Relaxed structures from a DFT study of the fcc Cu(111) / 45.2 O atoms per nm² / fcc Cu(111) junction

They can include metastable forms and reference structures, such as a clean host or a free molecule. Learned potentials proposed many of the starting structures, and made any amorphous part.

The stack (Cu135O30), relaxed in r2SCAN under constraints:
165
Lattice="8.7589 0 0 -4.3794 7.5854 0 0 0 42" pbc="T T F"
Cu 2.92 0 6.5
Cu 7.299 0 6.5
Cu 0.73 1.264 6.5
Cu 5.109 1.264 6.5
Cu -1.46 2.528 6.5
Cu 2.92 2.528 6.5
Cu 0.73 3.793 6.5
Cu 5.109 3.793 6.5
Cu -1.46 5.057 6.5
Cu 2.92 5.057 6.5
Cu -3.65 6.321 6.5
Cu 0.73 6.321 6.5
Cu 1.46 0 8.564
Cu 5.839 0 8.564
Cu -0.73 1.264 8.564
Cu 3.65 1.264 8.564
Cu 1.46 2.528 8.564
Cu 5.839 2.528 8.564
Cu -0.73 3.793 8.564
Cu 3.65 3.793 8.564
Cu -2.92 5.057 8.564
Cu 1.46 5.057 8.564
Cu -0.73 6.321 8.564
Cu 3.65 6.321 8.564
Cu 2.213 1.259 10.597
Cu 6.578 1.259 10.579
Cu 4.402 2.534 10.631
Cu 0.019 2.553 10.598
Cu 2.183 3.799 10.634
Cu 6.562 3.801 10.626
Cu -2.186 6.309 10.629
Cu 2.203 6.308 10.613
Cu -4.369 7.577 10.61
Cu 0.012 7.58 10.606
Cu -0.004 5.052 10.657
Cu 4.385 5.06 10.675
Cu 0.765 1.319 12.575
Cu 5.125 1.283 12.649
Cu 2.989 2.516 12.632
Cu 7.271 2.503 12.566
Cu 0.802 6.321 12.64
Cu 2.955 7.578 12.617
Cu 2.965 0.051 12.65
Cu 5.085 3.759 12.734
Cu -1.525 4.994 12.718
Cu 2.958 5.046 12.701
Cu 5.057 6.327 12.726
Cu 0.752 3.779 12.764
O -0.646 6.232 13.911
O 1.384 0.05 14.036
O -0.213 2.481 13.991
O 6.193 0.304 14.179
O 1.869 4.589 14.286
O 6.04 4.227 14.365
Cu 2.917 3.365 15.118
Cu 5.077 1.307 15.221
Cu 0.559 1.367 15.32
Cu -1.648 7.001 15.308
Cu 4.959 5.126 15.525
Cu 2.782 7.078 15.511
Cu -1.705 3.295 15.595
Cu 0.831 5.315 15.631
O 3.871 2.253 16.216
O 1.696 0.438 16.491
O -0.412 6.278 16.642
O -0.459 2.376 16.661
O 3.871 6.116 16.661
Cu 5.06 3.223 17.365
Cu 2.789 1.423 17.631
Cu -1.504 5.238 17.676
Cu 7.222 1.433 17.816
Cu 0.559 3.366 17.834
Cu 2.716 5.207 17.772
Cu 0.682 7.162 17.822
Cu -3.864 7.076 17.928
O 6.051 4.238 18.63
O 3.889 2.382 18.761
O 1.718 0.522 18.997
O 6.081 0.575 18.995
O 1.733 4.218 18.987
Cu -1.567 3.397 19.806
Cu 4.976 5.185 19.787
Cu 2.871 7.1 19.932
Cu 0.592 1.491 20.04
Cu 0.575 5.189 20.019
Cu -1.658 7.069 20.098
Cu 5.065 1.625 20.232
Cu 2.906 3.335 20.217
O 3.887 6.011 21.023
O -0.499 2.562 21.055
O -0.591 6.035 21.164
O 4.117 2.656 21.452
Cu 7.171 1.481 22.055
Cu -3.758 7.039 22.069
Cu 0.535 7.097 22.149
Cu 2.805 5.138 22.23
Cu 3.025 1.547 22.348
Cu 0.629 3.358 22.282
Cu -1.709 5.118 22.326
O 6.143 0.435 23.126
O 1.736 0.469 23.101
O 5.959 4.105 23.35
O 1.709 4.29 23.452
Cu 5.026 1.408 24.277
Cu 0.672 1.48 24.265
Cu -1.644 6.973 24.266
Cu 2.808 6.961 24.257
Cu -1.563 3.334 24.424
Cu 2.851 3.301 24.512
Cu 4.884 5.063 24.452
Cu 0.478 5.165 24.522
O 4.077 2.411 25.514
O -0.299 2.523 25.451
O 3.631 5.874 25.53
O -0.807 5.934 25.582
O 6.223 0.675 25.849
O 1.791 0.665 25.856
Cu -1.734 4.613 26.925
Cu 2.651 4.616 26.924
Cu 2.659 2.094 26.976
Cu 7.067 2.106 26.95
Cu 0.527 3.382 27.008
Cu 4.91 3.381 27.009
Cu 4.814 0.787 27.147
Cu 0.5 5.867 27.086
Cu 4.875 5.865 27.07
Cu 0.423 0.782 27.169
Cu -1.702 7.099 27.165
Cu 2.679 7.094 27.156
Cu -0.971 3.339 29.043
Cu 3.41 3.339 29.046
Cu 3.399 0.825 29.131
Cu 7.771 0.825 29.133
Cu 1.227 2.09 29.1
Cu 5.61 2.09 29.094
Cu 1.244 4.59 29.058
Cu 5.621 4.592 29.056
Cu -0.969 5.848 29.12
Cu 3.412 5.85 29.114
Cu -3.177 7.113 29.144
Cu 1.202 7.117 29.14
Cu 1.956 0.807 31.157
Cu 6.335 0.807 31.157
Cu -0.234 2.071 31.157
Cu 4.146 2.071 31.157
Cu 1.956 3.335 31.157
Cu 6.335 3.335 31.157
Cu -0.234 4.6 31.157
Cu 4.146 4.6 31.157
Cu -2.424 5.864 31.157
Cu 1.956 5.864 31.157
Cu -0.234 7.128 31.157
Cu 4.146 7.128 31.157
Cu 0.496 0.807 33.221
Cu 4.875 0.807 33.221
Cu 2.686 2.071 33.221
Cu 7.065 2.071 33.221
Cu 0.496 3.335 33.221
Cu 4.875 3.335 33.221
Cu -1.694 4.6 33.221
Cu 2.686 4.6 33.221
Cu 0.496 5.864 33.221
Cu 4.875 5.864 33.221
Cu -1.694 7.128 33.221
Cu 2.686 7.128 33.221

The stack (Cu138O30), relaxed in r2SCAN under constraints:
168
Lattice="8.7589 0 0 -4.3794 7.5854 0 0 0 42" pbc="T T F"
Cu 2.92 0 6.5
Cu 7.299 0 6.5
Cu 0.73 1.264 6.5
Cu 5.109 1.264 6.5
Cu -1.46 2.528 6.5
Cu 2.92 2.528 6.5
Cu 0.73 3.793 6.5
Cu 5.109 3.793 6.5
Cu -1.46 5.057 6.5
Cu 2.92 5.057 6.5
Cu -3.65 6.321 6.5
Cu 0.73 6.321 6.5
Cu 1.46 0 8.564
Cu 5.839 0 8.564
Cu -0.73 1.264 8.564
Cu 3.65 1.264 8.564
Cu 1.46 2.528 8.564
Cu 5.839 2.528 8.564
Cu -0.73 3.793 8.564
Cu 3.65 3.793 8.564
Cu -2.92 5.057 8.564
Cu 1.46 5.057 8.564
Cu -0.73 6.321 8.564
Cu 3.65 6.321 8.564
Cu 2.212 1.26 10.599
Cu 6.576 1.261 10.581
Cu 4.401 2.535 10.632
Cu 0.018 2.555 10.598
Cu 2.182 3.801 10.635
Cu 6.561 3.804 10.628
Cu -2.188 6.311 10.632
Cu 2.2 6.31 10.617
Cu -4.372 7.579 10.612
Cu 0.01 7.581 10.61
Cu -0.006 5.054 10.661
Cu 4.382 5.062 10.676
Cu 0.764 1.322 12.575
Cu 2.987 2.52 12.635
Cu 7.267 2.508 12.567
Cu 0.795 6.326 12.649
Cu 2.949 7.582 12.624
Cu 2.962 0.054 12.657
Cu 5.122 1.287 12.652
Cu 5.082 3.764 12.733
Cu -1.526 5 12.726
Cu 2.953 5.05 12.705
Cu 5.054 6.331 12.73
Cu 0.751 3.783 12.765
O -0.651 6.236 13.929
O 1.379 0.055 14.043
O -0.21 2.481 13.984
O 6.183 0.315 14.186
O 1.855 4.61 14.291
O 6.016 4.256 14.37
Cu 2.908 3.385 15.119
Cu 5.062 1.321 15.225
Cu 0.544 1.37 15.324
Cu -1.667 7.01 15.32
Cu 4.945 5.146 15.544
Cu 2.766 7.086 15.52
Cu -1.741 3.311 15.594
Cu 0.801 5.331 15.631
O 3.863 2.274 16.219
O 1.68 0.444 16.506
O -0.499 2.381 16.645
O 3.857 6.133 16.68
O -0.452 6.276 16.656
Cu 5.039 3.251 17.393
Cu 2.728 1.478 17.64
Cu 2.654 5.239 17.747
Cu -1.54 5.253 17.717
Cu 7.181 1.466 17.809
Cu 0.491 3.395 17.804
Cu 0.643 7.189 17.811
Cu -3.925 7.128 17.955
O 6.037 4.245 18.691
O 3.81 2.47 18.757
O 1.622 4.286 18.95
O 1.58 0.641 19.024
O 6.042 0.613 18.98
Cu 4.955 5.202 19.837
Cu 2.804 7.125 19.931
Cu -1.66 3.44 19.97
Cu 0.543 5.328 19.988
Cu -1.693 7.252 20.091
Cu 0.499 1.571 20.173
Cu 4.959 1.566 20.2
Cu 2.724 3.371 20.186
O 3.777 6.001 21.015
O -0.47 6.349 21.12
O -0.621 2.59 21.236
O 3.845 2.477 21.414
Cu -3.994 7.099 22.102
Cu 2.507 1.548 22.233
Cu -1.604 5.378 22.224
Cu 2.726 5.196 22.311
Cu 0.638 7.262 22.314
Cu 7.115 1.533 22.375
Cu 0.551 3.494 22.371
Cu 4.985 3.478 22.43
O 1.357 0.543 23.249
O 6.045 4.57 23.431
O 6.187 0.434 23.505
O 1.642 4.409 23.566
Cu -1.436 7.283 23.924
Cu -1.511 3.616 24.441
Cu 0.387 5.542 24.354
Cu 3.082 6.955 24.42
Cu 0.387 1.615 24.455
O 4.203 2.368 24.49
Cu 4.096 4.084 25.105
Cu 5.568 1.425 25.296
Cu 2.89 1.605 25.504
Cu 1.655 3.733 25.509
Cu -2.682 5.829 25.493
O 4.188 5.871 25.483
O -0.837 6.332 25.485
O -0.225 2.997 25.563
O 6.974 0.552 26.134
O 1.365 0.835 26.279
Cu -0.319 5.911 27.4
Cu -0.33 0.86 27.502
Cu 4.04 3.349 27.53
Cu -0.324 3.399 27.474
Cu 4.068 5.849 27.478
Cu 4.103 0.867 27.598
Cu 6.238 2.13 27.553
Cu -2.518 4.591 27.615
Cu -2.474 7.124 27.635
Cu 1.851 7.115 27.575
Cu 1.879 2.195 27.657
Cu 1.877 4.667 27.677
Cu 2.612 0.842 29.641
Cu 6.986 0.842 29.606
Cu 0.391 2.104 29.61
Cu 4.797 2.118 29.619
Cu -1.77 3.355 29.598
Cu 0.372 4.632 29.579
Cu 4.775 4.651 29.602
Cu -1.77 5.897 29.606
Cu 2.617 5.918 29.626
Cu 0.406 7.132 29.583
Cu -3.979 7.164 29.595
Cu 2.606 3.371 29.654
Cu 1.146 0.842 31.669
Cu 5.525 0.842 31.669
Cu -1.044 2.106 31.669
Cu 3.335 2.106 31.669
Cu 1.146 3.37 31.669
Cu 5.525 3.37 31.669
Cu -1.044 4.635 31.669
Cu 3.335 4.635 31.669
Cu -3.234 5.899 31.669
Cu 1.146 5.899 31.669
Cu -1.044 7.163 31.669
Cu 3.335 7.163 31.669
Cu -0.314 0.842 33.733
Cu 4.065 0.842 33.733
Cu 1.876 2.106 33.733
Cu 6.255 2.106 33.733
Cu -0.314 3.37 33.733
Cu 4.065 3.37 33.733
Cu -2.504 4.635 33.733
Cu 1.876 4.635 33.733
Cu -0.314 5.899 33.733
Cu 4.065 5.899 33.733
Cu -2.504 7.163 33.733
Cu 1.876 7.163 33.733

The stack (Cu134O30), relaxed in r2SCAN under constraints:
164
Lattice="8.7589 0 0 -4.3794 7.5854 0 0 0 42" pbc="T T F"
Cu 2.92 0 6.5
Cu 7.299 0 6.5
Cu 0.73 1.264 6.5
Cu 5.109 1.264 6.5
Cu -1.46 2.528 6.5
Cu 2.92 2.528 6.5
Cu 0.73 3.793 6.5
Cu 5.109 3.793 6.5
Cu -1.46 5.057 6.5
Cu 2.92 5.057 6.5
Cu -3.65 6.321 6.5
Cu 0.73 6.321 6.5
Cu 1.46 0 8.564
Cu 5.839 0 8.564
Cu -0.73 1.264 8.564
Cu 3.65 1.264 8.564
Cu 1.46 2.528 8.564
Cu 5.839 2.528 8.564
Cu -0.73 3.793 8.564
Cu 3.65 3.793 8.564
Cu -2.92 5.057 8.564
Cu 1.46 5.057 8.564
Cu -0.73 6.321 8.564
Cu 3.65 6.321 8.564
Cu 0.019 0.025 10.599
Cu 4.4 0.006 10.632
Cu 2.182 1.271 10.637
Cu 6.561 1.273 10.628
Cu 2.201 3.78 10.617
Cu 6.572 3.781 10.632
Cu 4.388 5.049 10.612
Cu 0.01 5.051 10.609
Cu -2.166 6.315 10.6
Cu 2.197 6.317 10.581
Cu -0.005 2.524 10.661
Cu 4.382 2.532 10.677
Cu 0.796 3.795 12.647
Cu 2.952 5.051 12.623
Cu 0.744 6.343 12.649
Cu -3.615 6.376 12.577
Cu -1.391 7.574 12.637
Cu 2.89 7.562 12.568
Cu 5.083 1.233 12.733
Cu 2.953 2.518 12.709
Cu 7.235 2.468 12.724
Cu 5.055 3.798 12.727
Cu -1.413 5.105 12.66
Cu 0.75 1.249 12.769
O -0.644 3.691 13.934
O 5.77 5.103 14.036
O 4.167 7.528 13.991
O 1.794 5.355 14.18
O 1.856 2.06 14.293
O 6.027 1.706 14.368
Cu 2.904 0.838 15.131
Cu 0.673 6.357 15.222
Cu -1.662 4.467 15.32
Cu 4.913 6.4 15.323
Cu 4.945 2.595 15.531
Cu 2.768 4.531 15.5
Cu 7.002 0.738 15.594
Cu 0.796 2.788 15.627
O -0.513 7.314 16.229
O -2.7 5.482 16.503
O 3.854 3.579 16.663
O -0.446 3.739 16.66
O 3.822 7.351 16.652
Cu 5.058 0.691 17.404
Cu -1.638 6.512 17.633
Cu -1.515 2.698 17.729
Cu 2.631 2.67 17.7
Cu 0.456 0.791 17.778
Cu 0.629 4.627 17.861
Cu 4.848 4.554 17.942
Cu 2.777 6.452 17.865
O 6.075 1.668 18.697
O -0.561 7.503 18.765
O 1.605 1.691 18.891
O -2.761 5.656 18.99
O 1.646 5.615 19.057
Cu 4.919 2.62 19.782
Cu 0.504 2.721 19.915
Cu 7.116 0.826 19.978
Cu 2.77 4.47 19.965
Cu -1.666 4.664 20.052
Cu 4.889 6.535 20.143
Cu 2.719 0.84 20.159
Cu 0.543 6.596 20.25
O 3.678 3.252 20.954
O -0.48 3.727 21.088
O 3.772 7.516 21.23
O -0.582 7.559 21.437
Cu 4.784 4.339 21.907
Cu 7.149 2.75 22.181
Cu 0.661 4.64 22.226
Cu 0.469 1.028 22.3
Cu -1.694 6.356 22.26
Cu 2.764 6.43 22.345
Cu 4.978 0.899 22.46
O -2.825 5.166 23.037
O 1.39 2.278 23.27
O 6.146 1.879 23.447
O 1.751 5.414 23.503
Cu 2.492 1.027 24.118
Cu -3.499 6.447 24.189
Cu 7.463 0.806 24.307
Cu 0.372 6.428 24.297
Cu 0.088 2.954 24.415
Cu 2.582 3.991 24.414
Cu 5.473 3.32 24.552
O 3.669 2.534 24.807
O -1.195 7.116 24.964
O 0.176 0.151 25.324
O -1.355 3.625 25.349
O 1.723 7.471 25.545
O 4.893 4.891 25.606
Cu 3.373 2.379 26.736
Cu 1.17 1.15 26.756
Cu -0.99 2.392 26.85
Cu 1.221 3.641 26.775
Cu -0.935 4.935 26.758
Cu 3.338 4.883 26.803
Cu 1.21 6.116 26.85
Cu -1.018 7.442 26.831
Cu 5.552 1.157 26.866
Cu -3.143 6.176 26.916
Cu 3.34 7.403 26.892
Cu 5.586 3.616 26.998
Cu 1.92 2.361 28.827
Cu -0.264 1.117 28.873
Cu 4.096 1.125 28.869
Cu 6.304 2.358 28.921
Cu -0.259 3.647 28.876
Cu 4.09 3.627 28.91
Cu -2.432 4.917 28.931
Cu 1.92 4.896 28.869
Cu -0.28 6.167 28.86
Cu 4.109 6.157 28.908
Cu -2.455 7.449 28.881
Cu 1.921 7.427 28.918
Cu 2.657 1.109 30.947
Cu 7.037 1.109 30.947
Cu 0.468 2.373 30.947
Cu 4.847 2.373 30.947
Cu -1.722 3.638 30.947
Cu 2.657 3.638 30.947
Cu 0.468 4.902 30.947
Cu 4.847 4.902 30.947
Cu -1.722 6.166 30.947
Cu 2.657 6.166 30.947
Cu -3.912 7.43 30.947
Cu 0.468 7.43 30.947
Cu 1.198 1.109 33.011
Cu 5.577 1.109 33.011
Cu -0.992 2.373 33.011
Cu 3.387 2.373 33.011
Cu 1.198 3.638 33.011
Cu 5.577 3.638 33.011
Cu -0.992 4.902 33.011
Cu 3.387 4.902 33.011
Cu -3.182 6.166 33.011
Cu 1.197 6.166 33.011
Cu -0.992 7.43 33.011
Cu 3.387 7.43 33.011

The stack (Cu136O30), relaxed in r2SCAN under constraints:
166
Lattice="8.7589 0 0 -4.3794 7.5854 0 0 0 42" pbc="T T F"
Cu 2.92 0 6.5
Cu 7.299 0 6.5
Cu 0.73 1.264 6.5
Cu 5.109 1.264 6.5
Cu -1.46 2.528 6.5
Cu 2.92 2.528 6.5
Cu 0.73 3.793 6.5
Cu 5.109 3.793 6.5
Cu -1.46 5.057 6.5
Cu 2.92 5.057 6.5
Cu -3.65 6.321 6.5
Cu 0.73 6.321 6.5
Cu 1.46 0 8.564
Cu 5.839 0 8.564
Cu -0.73 1.264 8.564
Cu 3.65 1.264 8.564
Cu 1.46 2.528 8.564
Cu 5.839 2.528 8.564
Cu -0.73 3.793 8.564
Cu 3.65 3.793 8.564
Cu -2.92 5.057 8.564
Cu 1.46 5.057 8.564
Cu -0.73 6.321 8.564
Cu 3.65 6.321 8.564
Cu 0.019 0.008 10.619
Cu 4.393 0.001 10.578
Cu 2.175 1.297 10.63
Cu 6.576 1.268 10.608
Cu -0.003 2.52 10.641
Cu 2.191 3.789 10.622
Cu -0.006 5.05 10.631
Cu 4.391 5.046 10.619
Cu -2.182 6.298 10.608
Cu 2.194 6.325 10.598
Cu 4.368 2.544 10.654
Cu -2.186 3.794 10.674
Cu 2.927 0.073 12.54
Cu 5.087 1.282 12.604
Cu 2.919 5.045 12.614
Cu -3.63 6.317 12.629
Cu 0.767 6.346 12.632
Cu 2.916 7.575 12.63
Cu 7.283 2.479 12.692
Cu 0.807 3.739 12.655
Cu 5.043 3.782 12.74
Cu 0.812 1.25 12.823
Cu 2.928 2.526 12.843
Cu -1.445 5.094 12.778
O -0.564 3.623 14.006
O -0.707 6.66 13.976
O 4.315 7.517 13.984
O 6.227 1.315 14.197
O 5.723 4.904 14.223
O 1.855 5.609 14.227
Cu 2.732 0.356 15
Cu 4.879 2.202 15.041
Cu 0.618 2.55 15.017
Cu 2.739 4.238 15.031
Cu 7.128 0.347 15.488
Cu -1.932 4.144 15.535
Cu 4.845 5.955 15.478
Cu 0.73 6.206 15.591
O 1.644 1.419 16.067
O 3.76 3.17 16.119
O -0.671 3.228 16.586
O -0.567 7.078 16.621
O 3.765 6.904 16.679
Cu 4.899 4.13 17.317
Cu 2.677 2.267 17.393
Cu -1.718 6.076 17.606
Cu 4.94 0.358 17.748
Cu 7.088 2.232 17.726
Cu 0.332 4.211 17.748
Cu 2.502 6.058 17.705
Cu 0.474 0.33 17.766
O 3.678 3.214 18.633
O -2.882 5.086 18.631
O 1.699 1.331 18.743
O 5.966 1.36 18.898
O 1.463 5.103 18.895
Cu -1.712 4.205 19.745
Cu 0.536 2.234 19.838
Cu 4.836 6.078 19.773
Cu 7.099 0.338 19.917
Cu 2.656 0.36 19.995
Cu 0.378 6.078 20.025
Cu 4.919 2.416 20.065
Cu 2.674 4.239 20.058
O -0.604 3.254 20.867
O 3.769 6.897 21.024
O -0.74 6.949 21.146
O 3.928 3.503 21.26
Cu 0.632 0.336 21.946
Cu 6.997 2.301 21.943
Cu 4.767 0.464 22.046
Cu 0.564 4.114 22
Cu 2.634 5.902 22.141
Cu 2.777 2.367 22.16
Cu 5.206 4.351 22.281
O 1.646 1.303 23.127
O 5.94 1.397 23.114
O 1.63 4.825 23.297
O -2.289 5.051 23.363
O 3.709 7.134 23.949
Cu 3.137 0.7 24.098
Cu 4.88 2.604 24.105
Cu -1.123 3.945 24.228
Cu 0.515 5.951 24.292
Cu -0.048 1.185 24.538
Cu 6.463 0.154 24.722
Cu 3.74 5.502 24.77
Cu -2.537 6.182 24.761
Cu 1.975 3.333 24.877
O 4.571 0.023 25.11
O 0.188 2.934 25.051
O 3.758 3.698 25.159
O 1.869 0.187 25.782
O 6.209 2.811 25.762
Cu 7.018 1.489 26.898
Cu -1.774 4.159 26.919
Cu 0.34 0.29 27.014
Cu 4.802 0.27 27.028
Cu 2.605 1.596 27.021
Cu 4.744 2.839 27.028
Cu 0.413 2.855 27.006
Cu 0.443 5.339 27.012
Cu 2.607 6.582 26.964
Cu 2.616 4.127 27.084
Cu 4.81 5.396 27.057
Cu -1.722 6.562 27.112
Cu 7.705 0.307 29.029
Cu 5.529 1.557 29.041
Cu -1.047 2.817 29.033
Cu 3.351 0.31 29.087
Cu 1.134 1.567 29.064
Cu 3.346 2.813 29.064
Cu 1.145 4.079 29.073
Cu 5.533 4.093 29.069
Cu -1.041 5.328 29.056
Cu 3.342 5.366 29.08
Cu -3.234 6.628 29.1
Cu 1.149 6.612 29.062
Cu 1.885 0.297 31.122
Cu 6.264 0.297 31.122
Cu -0.305 1.561 31.122
Cu 4.074 1.561 31.122
Cu 1.885 2.825 31.122
Cu 6.264 2.825 31.122
Cu -0.305 4.089 31.122
Cu 4.074 4.089 31.122
Cu -2.495 5.354 31.122
Cu 1.885 5.354 31.122
Cu -0.305 6.618 31.122
Cu 4.074 6.618 31.122
Cu 0.425 0.297 33.186
Cu 4.804 0.297 33.186
Cu 2.615 1.561 33.186
Cu 6.994 1.561 33.186
Cu 0.425 2.825 33.186
Cu 4.804 2.825 33.186
Cu -1.765 4.089 33.186
Cu 2.615 4.089 33.186
Cu 0.425 5.354 33.186
Cu 4.804 5.354 33.186
Cu -1.765 6.618 33.186
Cu 2.615 6.618 33.186

The stack (Cu133O30), relaxed in r2SCAN under constraints:
163
Lattice="8.7589 0 0 -4.3794 7.5854 0 0 0 42" pbc="T T F"
Cu 2.92 0 6.5
Cu 7.299 0 6.5
Cu 0.73 1.264 6.5
Cu 5.109 1.264 6.5
Cu -1.46 2.528 6.5
Cu 2.92 2.528 6.5
Cu 0.73 3.793 6.5
Cu 5.109 3.793 6.5
Cu -1.46 5.057 6.5
Cu 2.92 5.057 6.5
Cu -3.65 6.321 6.5
Cu 0.73 6.321 6.5
Cu 1.46 0 8.564
Cu 5.839 0 8.564
Cu -0.73 1.264 8.564
Cu 3.65 1.264 8.564
Cu 1.46 2.528 8.564
Cu 5.839 2.528 8.564
Cu -0.73 3.793 8.564
Cu 3.65 3.793 8.564
Cu -2.92 5.057 8.564
Cu 1.46 5.057 8.564
Cu -0.73 6.321 8.564
Cu 3.65 6.321 8.564
Cu 0.019 0.025 10.599
Cu 4.401 0.007 10.633
Cu 2.182 1.272 10.638
Cu 6.561 1.274 10.628
Cu 2.202 3.781 10.617
Cu 6.572 3.781 10.632
Cu 0.011 5.052 10.609
Cu 4.388 5.05 10.613
Cu -2.166 6.316 10.6
Cu 2.198 6.318 10.581
Cu -0.005 2.524 10.661
Cu 4.383 2.533 10.678
Cu 0.797 3.797 12.647
Cu 2.951 5.053 12.624
Cu -3.614 6.377 12.578
Cu -1.39 7.576 12.637
Cu 2.892 7.563 12.568
Cu 5.085 1.235 12.737
Cu 2.953 2.519 12.709
Cu 7.235 2.469 12.725
Cu 5.056 3.801 12.729
Cu -1.414 5.108 12.658
Cu 0.745 6.344 12.652
Cu 0.751 1.251 12.771
O -0.644 3.697 13.929
O 5.769 5.108 14.039
O 4.167 7.532 13.992
O 1.798 5.36 14.183
O 1.863 2.059 14.295
O 6.027 1.709 14.373
Cu 2.915 0.842 15.136
Cu 0.682 6.366 15.227
Cu -1.656 4.475 15.318
Cu 4.922 6.412 15.325
Cu 4.951 2.602 15.539
Cu 2.773 4.54 15.506
Cu 7.015 0.752 15.598
Cu 0.808 2.791 15.628
O -0.498 7.326 16.238
O -2.688 5.496 16.502
O 3.86 3.589 16.668
O -0.437 3.745 16.655
O 3.846 7.377 16.657
Cu 5.072 0.704 17.414
Cu -1.623 6.52 17.635
Cu -1.504 2.711 17.731
Cu 2.643 2.682 17.715
Cu 0.478 0.807 17.796
Cu 0.641 4.634 17.851
Cu 4.86 4.567 17.941
Cu 2.796 6.467 17.858
O 6.083 1.691 18.705
O -0.544 7.499 18.776
O 1.625 1.703 18.915
O 1.662 5.621 19.042
O -2.748 5.669 18.988
Cu 4.914 2.64 19.781
Cu 0.505 2.724 19.933
Cu 7.123 0.842 19.982
Cu 2.766 4.472 19.968
Cu -1.657 4.677 20.052
Cu 4.891 6.543 20.133
Cu 2.784 0.885 20.169
Cu 0.586 6.61 20.252
O 3.659 3.242 20.96
O -0.493 3.726 21.097
O 3.761 7.503 21.226
O 3.875 0.018 21.442
Cu 4.766 4.356 21.891
Cu 7.15 2.774 22.23
Cu 0.641 4.637 22.235
Cu -1.68 6.433 22.213
Cu 0.42 0.999 22.315
Cu 2.731 6.394 22.285
Cu 5.05 0.943 22.477
O -2.84 5.258 22.952
O 1.286 2.226 23.341
O 6.174 1.917 23.473
O 1.756 5.405 23.488
Cu 2.424 0.984 24.141
Cu -3.461 6.441 24.213
Cu 0.452 6.509 24.268
Cu 2.545 3.963 24.394
Cu -0.029 2.88 24.461
Cu 5.428 3.247 24.552
O 3.618 2.488 24.771
O -1.14 7.12 24.942
O -1.444 3.621 25.368
O 4.822 4.828 25.521
O 1.632 7.422 25.612
O -3.996 7.57 25.559
Cu 3.333 2.415 26.718
Cu -1.01 4.96 26.747
Cu 1.151 1.227 26.788
Cu 5.497 1.199 26.824
Cu 1.163 3.669 26.764
Cu 3.288 4.908 26.769
Cu -1.063 7.465 26.82
Cu 3.245 7.462 26.758
Cu -1.043 2.408 26.854
Cu 1.142 6.115 26.894
Cu -3.216 6.211 26.868
Cu 5.533 3.661 26.987
Cu 4.039 1.165 28.849
Cu 1.868 2.406 28.831
Cu -0.327 1.143 28.853
Cu 6.242 2.397 28.907
Cu -0.318 3.685 28.864
Cu 4.034 3.672 28.891
Cu 1.868 4.926 28.871
Cu -2.501 4.968 28.905
Cu -0.344 6.201 28.862
Cu 4.041 6.205 28.87
Cu -2.51 7.483 28.869
Cu 1.869 7.473 28.893
Cu 2.598 1.15 30.931
Cu 6.977 1.15 30.931
Cu 0.408 2.414 30.931
Cu 4.787 2.414 30.931
Cu -1.782 3.678 30.931
Cu 2.598 3.678 30.931
Cu 0.408 4.943 30.931
Cu 4.787 4.943 30.931
Cu -1.782 6.207 30.931
Cu 2.598 6.207 30.931
Cu -3.972 7.471 30.931
Cu 0.408 7.471 30.931
Cu 1.138 1.15 32.996
Cu 5.517 1.15 32.996
Cu -1.052 2.414 32.996
Cu 3.328 2.414 32.996
Cu 1.138 3.678 32.996
Cu 5.517 3.678 32.996
Cu -1.052 4.943 32.996
Cu 3.328 4.943 32.996
Cu -3.242 6.207 32.996
Cu 1.138 6.207 32.996
Cu -1.052 7.471 32.996
Cu 3.328 7.471 32.996
